Relaxed surfaces of CaNaPr6In16Ni16 (C2/m)

Miller indices refer to the conventional cell with roughly a = 10.0 Å, b = 8.3 Å, c = 19.6 Å, beta = 103.7°. A slab's termination, or an adsorbate's site, needn't be the most stable one. Unless it was free, the lattice is the bulk crystal's, which may come from another functional.

A (001) slab with C added as an adsorbate (1 C, 1 Ca, 16 In, 1 Na, 16 Ni and 6 Pr atoms), relaxed in RPBE with the first 32 atoms held:
41
Lattice="6.5991 0 0 -1.415 6.4456 0 0 0 34.2327" pbc="T T F"
Na 2.763 3.086 6.708
Ca -1.276 6.334 6.899
In -0.663 3.173 7.983
In 1.943 6.413 7.983
Ni 1.328 1.594 8.874
Ni 3.912 4.807 8.874
Ni 5.593 0.809 9.32
Ni 1.59 4.029 9.31
In 3.605 2.408 10.048
In -0.407 5.635 10.061
Pr 0.295 2.424 11.599
Pr 2.879 5.638 11.599
In 3.592 2.419 13.109
In -0.419 5.644 13.116
Ni 5.596 0.807 13.886
Ni 1.59 4.029 13.882
Ni 3.255 0.036 14.35
Ni 5.847 3.259 14.35
In 1.258 1.644 15.11
In 3.848 4.864 15.11
Pr 4.554 1.645 16.633
Pr 0.547 4.868 16.633
In 1.251 1.646 18.156
In 3.845 4.871 18.156
Ni 3.261 0.031 18.916
Ni 5.853 3.254 18.916
Ni 3.512 2.483 19.38
Ni -0.496 5.706 19.384
In 1.513 4.091 20.15
In 5.516 0.871 20.157
Pr 2.214 0.865 21.667
Pr 4.814 4.097 21.667
In 5.534 1.005 23.204
In 1.386 4.048 23.2
Ni 3.647 2.702 24.132
Ni -0.678 5.528 24.133
Ni 1.262 1.64 24.18
Ni 3.424 5.209 24.285
C 4.816 4.09 24.425
In 3.007 0.237 25.313
In -0.296 2.897 25.924

A (001) slab with C added as an adsorbate (1 C, 1 Ca, 16 In, 1 Na, 16 Ni and 6 Pr atoms), relaxed in RPBE with the first 32 atoms held:
41
Lattice="6.5991 0 0 -1.415 6.4456 0 0 0 34.2327" pbc="T T F"
Na 2.763 3.086 6.708
Ca -1.276 6.334 6.899
In -0.663 3.173 7.983
In 1.943 6.413 7.983
Ni 1.328 1.594 8.874
Ni 3.912 4.807 8.874
Ni 5.593 0.809 9.32
Ni 1.59 4.029 9.31
In 3.605 2.408 10.048
In -0.407 5.635 10.061
Pr 0.295 2.424 11.599
Pr 2.879 5.638 11.599
In 3.592 2.419 13.109
In -0.419 5.644 13.116
Ni 5.596 0.807 13.886
Ni 1.59 4.029 13.882
Ni 3.255 0.036 14.35
Ni 5.847 3.259 14.35
In 1.258 1.644 15.11
In 3.848 4.864 15.11
Pr 4.554 1.645 16.633
Pr 0.547 4.868 16.633
In 1.251 1.646 18.156
In 3.845 4.871 18.156
Ni 3.261 0.031 18.916
Ni 5.853 3.254 18.916
Ni 3.512 2.483 19.38
Ni -0.496 5.706 19.384
In 1.513 4.091 20.15
In 5.516 0.871 20.157
Pr 2.214 0.865 21.667
Pr 4.814 4.097 21.667
In 1.452 4.14 23.026
In 5.604 0.801 23.337
Ni 3.656 2.367 23.894
Ni -0.518 5.724 23.914
Ni 1.34 1.933 24.667
Ni 3.584 4.723 24.666
C 2.537 3.268 25.038
In -0.738 3.429 25.229
In 1.677 6.431 25.228

A (001) slab (1 Ca, 16 In, 1 Na, 16 Ni and 6 Pr atoms), relaxed in RPBE with the first 32 atoms held:
40
Lattice="6.5991 0 0 -1.415 6.4456 0 0 0 34.2327" pbc="T T F"
Na 2.763 3.086 6.708
Ca -1.276 6.334 6.899
In -0.663 3.173 7.983
In 1.943 6.413 7.983
Ni 1.328 1.594 8.874
Ni 3.912 4.807 8.874
Ni 5.593 0.809 9.32
Ni 1.59 4.029 9.31
In 3.605 2.408 10.048
In -0.407 5.635 10.061
Pr 0.295 2.424 11.599
Pr 2.879 5.638 11.599
In 3.592 2.419 13.109
In -0.419 5.644 13.116
Ni 5.596 0.807 13.886
Ni 1.59 4.029 13.882
Ni 3.255 0.036 14.35
Ni 5.847 3.259 14.35
In 1.258 1.644 15.11
In 3.848 4.864 15.11
Pr 4.554 1.645 16.633
Pr 0.547 4.868 16.633
In 1.251 1.646 18.156
In 3.845 4.871 18.156
Ni 3.261 0.031 18.916
Ni 5.853 3.254 18.916
Ni 3.512 2.483 19.38
Ni -0.496 5.706 19.384
In 1.513 4.091 20.15
In 5.516 0.871 20.157
Pr 2.214 0.865 21.667
Pr 4.814 4.097 21.667
In 5.534 0.859 23.206
In 1.527 4.078 23.203
Ni 3.53 2.475 23.949
Ni -0.483 5.69 23.949
Ni 1.211 1.681 24.313
Ni 3.8 4.905 24.319
In 3.193 0.087 25.21
In 5.789 3.306 25.221

A (001) slab with O added as an adsorbate (1 Ca, 16 In, 1 Na, 16 Ni, 1 O and 6 Pr atoms), relaxed in RPBE with the first 32 atoms held:
41
Lattice="6.5991 0 0 -1.415 6.4456 0 0 0 34.2327" pbc="T T F"
In 3.198 0.081 6.53
In 5.791 3.305 6.53
Ni 1.211 1.68 7.424
Ni 3.803 4.902 7.424
Ni 3.529 2.469 7.777
Ni -0.477 5.691 7.78
In 5.535 0.856 8.527
In 1.53 4.077 8.531
Pr 2.214 0.865 10.066
Pr 4.814 4.097 10.066
In 5.516 0.871 11.576
In 1.513 4.091 11.583
Ni -0.496 5.706 12.349
Ni 3.512 2.483 12.353
Ni 3.261 0.031 12.817
Ni 5.853 3.254 12.817
In 1.251 1.646 13.577
In 3.845 4.871 13.577
Pr 4.554 1.645 15.1
Pr 0.547 4.868 15.1
In 1.258 1.644 16.623
In 3.848 4.864 16.623
Ni 3.255 0.036 17.383
Ni 5.847 3.259 17.383
Ni 5.596 0.807 17.847
Ni 1.59 4.029 17.851
In 3.592 2.419 18.624
In -0.419 5.644 18.617
Pr 0.295 2.424 20.134
Pr 2.879 5.638 20.134
In 3.605 2.408 21.684
In -0.407 5.635 21.672
Ni 5.604 0.793 22.35
Ni 1.583 4.007 22.342
Ni 3.965 4.766 22.886
Ni 1.405 1.561 22.998
In 2.01 6.32 23.674
In -0.688 3.173 23.787
O 0.766 1.936 24.927
Ca -1.282 6.352 24.997
Na 2.665 3.16 25.121
